Relaxed structures: Fm-3m HfO2(110) on P-31m CdAs2O6(10-10)

4 cells of HfO2(110) on 3 of CdAs2O6(10-10), with [1-10] along [1-21-3]; the film is strained by +2.4% and −3.5% in the plane and +1.7% along its normal. The learned potential PET-MAD placed the film on the substrate, for up to three pairs of terminations. DFT then relaxed up to 6 Å on each side of the interface, with the rest of the substrate held and the rest of the film rigid, and the same atoms of each slab alone.

The interface (30 As, 15 Cd, 44 Hf and 178 O atoms), relaxed in r2SCAN+rVV10:
267
Lattice="4.8442 4.8772 0 -9.6884 4.8772 0 0 0 56" pbc="T T F"
O -3.585 3.412 7.443
O 1.259 3.412 7.443
O -3.585 8.289 7.443
O -1.245 1.444 7.461
O -6.089 6.321 7.461
O -1.245 6.322 7.461
As -2.419 2.431 8.062
As -7.263 7.308 8.062
As -2.419 7.308 8.062
Cd -4.846 4.877 9.064
Cd -0.002 4.877 9.064
Cd 4.842 4.877 9.064
O -6.566 3.436 9.387
O -1.722 3.436 9.387
O 3.122 3.436 9.387
O -7.968 6.314 9.389
O -3.124 6.314 9.389
O 1.72 6.314 9.389
As -2.422 2.437 10.796
As 2.422 2.437 10.796
As -2.422 7.314 10.796
O -0.917 1.403 10.909
O -3.928 3.471 10.908
O 0.917 3.471 10.908
O -5.762 6.28 10.909
O -0.917 6.28 10.909
O -3.928 8.349 10.908
O -6.357 3.456 11.993
O -1.513 3.456 11.993
O 3.331 3.456 11.993
O -8.175 6.298 11.995
O -3.33 6.298 11.995
O 1.514 6.298 11.995
As 0 2.437 12.132
As -4.844 7.315 12.132
As 0 7.315 12.132
O -0.602 1.415 13.535
O -4.242 3.462 13.535
O 0.602 3.462 13.535
Cd -7.266 4.877 13.535
Cd -2.422 4.877 13.535
Cd 2.422 4.877 13.535
O -5.447 6.293 13.535
O -0.602 6.293 13.535
O -4.242 8.339 13.535
As -4.844 2.439 14.933
As 0 2.439 14.933
As -4.844 7.316 14.933
O -6.356 3.462 15.111
O -1.512 3.462 15.111
O 3.332 3.462 15.111
O -8.176 6.293 15.111
O -3.332 6.293 15.111
O 1.512 6.293 15.111
O -0.91 1.415 16.154
O -3.934 3.462 16.154
O 0.91 3.462 16.154
O -5.754 6.293 16.154
O -0.91 6.293 16.154
O -3.934 8.339 16.154
As -2.422 2.439 16.332
As 2.422 2.439 16.332
As -2.422 7.316 16.332
Cd 0 0 17.73
O -6.664 3.462 17.73
O -1.82 3.462 17.73
O 3.025 3.462 17.73
Cd -4.844 4.877 17.73
Cd 0 4.877 17.73
O -7.869 6.293 17.73
O -3.025 6.293 17.73
O 1.82 6.293 17.73
As -2.422 2.439 19.128
As 2.422 2.439 19.128
As -2.422 7.316 19.128
O -0.91 1.415 19.306
O -3.934 3.462 19.306
O 0.91 3.462 19.306
O -5.754 6.293 19.306
O -0.91 6.293 19.306
O -3.934 8.339 19.306
O -6.356 3.462 20.349
O -1.512 3.462 20.349
O 3.332 3.462 20.349
O -8.176 6.293 20.349
O -3.332 6.293 20.349
O 1.512 6.293 20.349
As -4.844 2.439 20.527
As 0 2.439 20.527
As -4.844 7.316 20.527
O -0.602 1.415 21.925
O -4.242 3.462 21.925
O 0.602 3.462 21.925
Cd -7.266 4.877 21.925
Cd -2.422 4.877 21.925
Cd 2.422 4.877 21.925
O -5.447 6.293 21.925
O -0.602 6.293 21.925
O -4.242 8.339 21.925
As -0.042 2.471 23.333
As -4.832 7.305 23.307
As -0.036 7.331 23.322
O -6.397 3.446 23.366
O -1.533 3.461 23.449
O 3.312 3.478 23.403
O -8.211 6.323 23.622
O -3.353 6.314 23.602
O 1.49 6.301 23.564
O -4.004 8.404 24.445
O -3.98 3.514 24.475
O 0.917 3.572 24.543
O -0.916 1.478 24.607
O -5.808 6.387 24.59
O -0.96 6.406 24.628
As 2.436 2.599 24.673
As -2.466 2.514 24.762
As -2.429 7.501 24.776
O -6.861 3.861 25.877
Cd -9.278 5.017 25.912
O -1.933 3.604 26.004
O 3.241 3.733 25.997
Cd -4.913 4.838 26.043
Cd -0.112 4.874 26.174
O 1.716 6.384 26.23
O -3.237 6.507 26.248
O -7.875 6.691 26.319
As 2.603 2.954 27.428
As -2.818 2.639 27.59
O -3.925 3.868 27.678
O -0.925 6.182 27.727
As -2.469 6.755 27.814
O 1.525 4.084 28.011
O -1.173 2.499 28.087
O -5.834 7.085 28.191
O -2.608 8.376 28.295
O -3.33 6.024 29.085
O -3.304 1.86 29.176
O 0.782 2.716 30.099
Hf 1.107 4.815 30.087
O -7.132 5.808 30.098
Hf -1.265 2.404 30.158
O -5.307 4.05 30.191
O -0.968 4.527 30.153
O 3.257 5.15 30.183
Hf -5.099 6.173 30.174
Hf -7.397 3.858 30.296
O -4.493 8.122 30.324
O 0.284 6.033 31.649
Hf -4.457 3.155 31.745
O -2.464 3.271 31.666
Hf 1.645 1.892 31.766
Hf 4.143 4.25 31.785
O -3.933 5.449 31.82
O -1.863 7.493 31.815
O 1.878 4.053 31.927
Hf -1.749 5.302 31.909
O -0.495 1.613 31.98
O -5.992 7.047 31.995
O -8.32 4.717 32.081
O -0.725 4.266 33.478
O -4.961 3.662 33.639
O -3.136 1.823 33.842
Hf -1.144 2.207 33.843
O 1.116 2.446 33.791
Hf 1.328 4.7 33.834
O 3.516 4.864 33.762
Hf -4.781 5.968 33.769
O -2.483 6.061 33.803
O -4.366 7.935 33.809
Hf -2.404 8.388 33.791
O -6.722 5.454 33.908
O -0.297 1.404 35.595
Hf -4.216 2.915 35.595
O -2.081 3.208 35.595
O 2.125 3.843 35.595
O -8.136 4.428 35.595
O -3.93 5.062 35.595
Hf -1.794 5.354 35.595
O 0.341 5.647 35.595
Hf -7.849 6.573 35.595
O -5.714 6.866 35.595
O -1.508 7.5 35.595
Hf -5.427 9.012 35.595
O -3.324 2.014 37.407
Hf -1.189 2.306 37.406
O 0.947 2.599 37.407
O -5.109 3.818 37.407
O -0.902 4.452 37.407
Hf 1.233 4.744 37.406
O 3.369 5.037 37.407
O -6.957 5.671 37.407
Hf -4.822 5.963 37.406
O -2.686 6.257 37.407
O -4.535 8.11 37.407
Hf -2.4 8.402 37.406
O -0.297 1.404 39.218
Hf -4.216 2.915 39.217
O -2.081 3.208 39.218
O 2.125 3.843 39.218
O -8.136 4.428 39.218
O -3.93 5.062 39.218
Hf -1.794 5.354 39.217
O 0.341 5.647 39.218
Hf -7.849 6.573 39.217
O -5.714 6.866 39.218
O -1.508 7.5 39.218
Hf -5.427 9.012 39.217
O -3.324 2.014 41.029
Hf -1.189 2.306 41.028
O 0.947 2.599 41.029
O -5.109 3.818 41.029
O -0.902 4.452 41.029
Hf 1.233 4.744 41.028
O 3.369 5.037 41.029
O -6.957 5.671 41.029
Hf -4.822 5.963 41.028
O -2.686 6.257 41.029
O -4.535 8.11 41.029
Hf -2.4 8.402 41.028
O -0.297 1.404 42.84
Hf -4.216 2.915 42.839
O -2.081 3.208 42.84
O 2.125 3.843 42.84
O -8.136 4.428 42.84
O -3.93 5.062 42.84
Hf -1.794 5.354 42.839
O 0.341 5.647 42.84
Hf -7.849 6.573 42.839
O -5.714 6.866 42.84
O -1.508 7.5 42.84
Hf -5.427 9.012 42.839
Hf -1.169 2.296 44.514
Hf 1.253 4.735 44.514
Hf -4.802 5.954 44.514
Hf -2.38 8.392 44.514
O -3.156 1.848 44.596
O -0.734 4.287 44.596
O -6.789 5.506 44.596
O -4.367 7.945 44.596
O 1.084 2.461 44.758
O -4.971 3.68 44.758
O 3.506 4.9 44.758
O -2.549 6.119 44.758
O -0.831 1.946 46.549
O 1.591 4.384 46.549
O -4.464 5.604 46.549
O -2.042 8.042 46.549
O -2.669 3.807 46.671
O -8.725 5.026 46.671
O -0.247 6.245 46.671
O -6.303 7.465 46.671
Hf 1.363 2.178 46.91
Hf -4.692 3.397 46.91
Hf 3.785 4.616 46.91
Hf -2.27 5.835 46.91
Hf -1.699 2.826 48.159
Hf -7.754 4.045 48.159
Hf 0.723 5.264 48.159
Hf -5.332 6.484 48.159
O 0.425 3.128 48.462
O -5.63 4.347 48.462
O 2.847 5.566 48.462
O -3.208 6.785 48.462
O -3.733 2.429 48.554
O -1.311 4.867 48.554
O -7.366 6.087 48.554
O -4.944 8.525 48.554

The strained slab of Fm-3m HfO2(110) alone (44 Hf and 88 O atoms), relaxed in r2SCAN+rVV10:
132
Lattice="4.8442 4.8772 0 -9.6884 4.8772 0 0 0 32" pbc="T T F"
O -3.74 2.415 6.681
O -1.318 4.853 6.681
O -7.374 6.072 6.681
O -4.951 8.511 6.681
O 0.421 3.11 6.768
O -5.634 4.328 6.768
O 2.844 5.547 6.768
O -3.212 6.767 6.768
Hf -1.704 2.808 7.067
Hf -7.759 4.027 7.067
Hf 0.719 5.247 7.067
Hf -5.337 6.466 7.067
Hf 1.365 2.153 8.316
Hf -4.69 3.372 8.316
Hf 3.787 4.591 8.316
Hf -2.268 5.811 8.315
O -2.663 3.775 8.566
O -8.718 4.995 8.566
O -0.24 6.214 8.565
O -6.296 7.433 8.566
O -0.825 1.916 8.668
O 1.597 4.355 8.668
O -4.458 5.574 8.668
O -2.036 8.013 8.668
O 1.078 2.444 10.469
O -4.977 3.663 10.469
O 3.5 4.882 10.469
O -2.555 6.102 10.469
O -3.166 1.833 10.618
O -0.744 4.271 10.618
O -6.799 5.49 10.618
O -4.377 7.929 10.618
Hf -1.182 2.282 10.693
Hf 1.24 4.721 10.693
Hf -4.815 5.94 10.693
Hf -2.393 8.379 10.693
O -0.311 1.396 12.378
Hf -4.231 2.907 12.377
O -2.096 3.2 12.378
O 2.111 3.834 12.378
O -8.151 4.42 12.378
O -3.945 5.053 12.378
Hf -1.809 5.346 12.377
O 0.326 5.639 12.378
Hf -7.864 6.565 12.377
O -5.729 6.858 12.378
O -1.522 7.492 12.378
Hf -5.442 9.003 12.377
O -3.339 2.005 14.189
Hf -1.204 2.297 14.188
O 0.932 2.59 14.189
O -5.123 3.81 14.189
O -0.917 4.444 14.189
Hf 1.219 4.736 14.188
O 3.354 5.029 14.189
O -6.972 5.663 14.189
Hf -4.837 5.955 14.188
O -2.701 6.248 14.189
O -4.55 8.102 14.189
Hf -2.415 8.394 14.188
O -0.311 1.396 16
Hf -4.231 2.907 16
O -2.096 3.2 16
O 2.111 3.834 16
O -8.151 4.42 16
O -3.945 5.053 16
Hf -1.809 5.346 16
O 0.326 5.639 16
Hf -7.864 6.565 16
O -5.729 6.858 16
O -1.522 7.492 16
Hf -5.442 9.003 16
O -3.339 2.005 17.811
Hf -1.204 2.297 17.811
O 0.932 2.59 17.811
O -5.123 3.81 17.811
O -0.917 4.444 17.811
Hf 1.219 4.736 17.811
O 3.354 5.029 17.811
O -6.972 5.663 17.811
Hf -4.837 5.955 17.811
O -2.701 6.248 17.811
O -4.55 8.102 17.811
Hf -2.415 8.394 17.811
O -0.311 1.396 19.622
Hf -4.231 2.907 19.622
O -2.096 3.2 19.623
O 2.111 3.834 19.622
O -8.151 4.42 19.623
O -3.945 5.053 19.622
Hf -1.809 5.346 19.622
O 0.326 5.639 19.623
Hf -7.864 6.565 19.622
O -5.729 6.858 19.623
O -1.522 7.492 19.622
Hf -5.442 9.003 19.622
Hf -1.184 2.288 21.296
Hf 1.238 4.726 21.296
Hf -4.817 5.946 21.296
Hf -2.395 8.384 21.296
O -3.171 1.84 21.378
O -0.749 4.279 21.378
O -6.804 5.498 21.378
O -4.382 7.937 21.378
O 1.069 2.453 21.541
O -4.986 3.672 21.541
O 3.491 4.891 21.541
O -2.564 6.111 21.541
O -0.846 1.937 23.331
O 1.576 4.376 23.331
O -4.479 5.595 23.331
O -2.057 8.034 23.331
O -2.684 3.798 23.453
O -8.739 5.018 23.453
O -0.262 6.237 23.453
O -6.317 7.456 23.453
Hf 1.348 2.169 23.692
Hf -4.707 3.389 23.692
Hf 3.771 4.608 23.692
Hf -2.285 5.827 23.692
Hf -1.714 2.817 24.942
Hf -7.769 4.037 24.942
Hf 0.708 5.256 24.942
Hf -5.347 6.475 24.942
O 0.411 3.119 25.244
O -5.645 4.339 25.244
O 2.833 5.558 25.244
O -3.223 6.777 25.244
O -3.747 2.421 25.336
O -1.325 4.859 25.336
O -7.38 6.079 25.336
O -4.958 8.517 25.336
